Relaxed crystal structures

BaPb2I6 (P-62m), relaxed in r2SCAN+rVV10:
{"group": "P-62m", "cell": {"a": 8.743, "c": 5.189}, "sites": [["Ba", "1b", 0, 0, 0.5], ["Pb", "2c", "1/3", "2/3", 0], ["I", "3f", 0.2644, 0, 0], ["I", "3g", 0.5911, 0, 0.5]]}

BaPb2I6 (P-31m), relaxed in r2SCAN+rVV10:
{"group": "P-31m", "cell": {"a": 8.196, "c": 7.042}, "sites": [["Ba", "1a", 0, 0, 0], ["Pb", "2c", "1/3", "2/3", 0], ["I", "6k", 0.3509, 0, 0.2637]]}
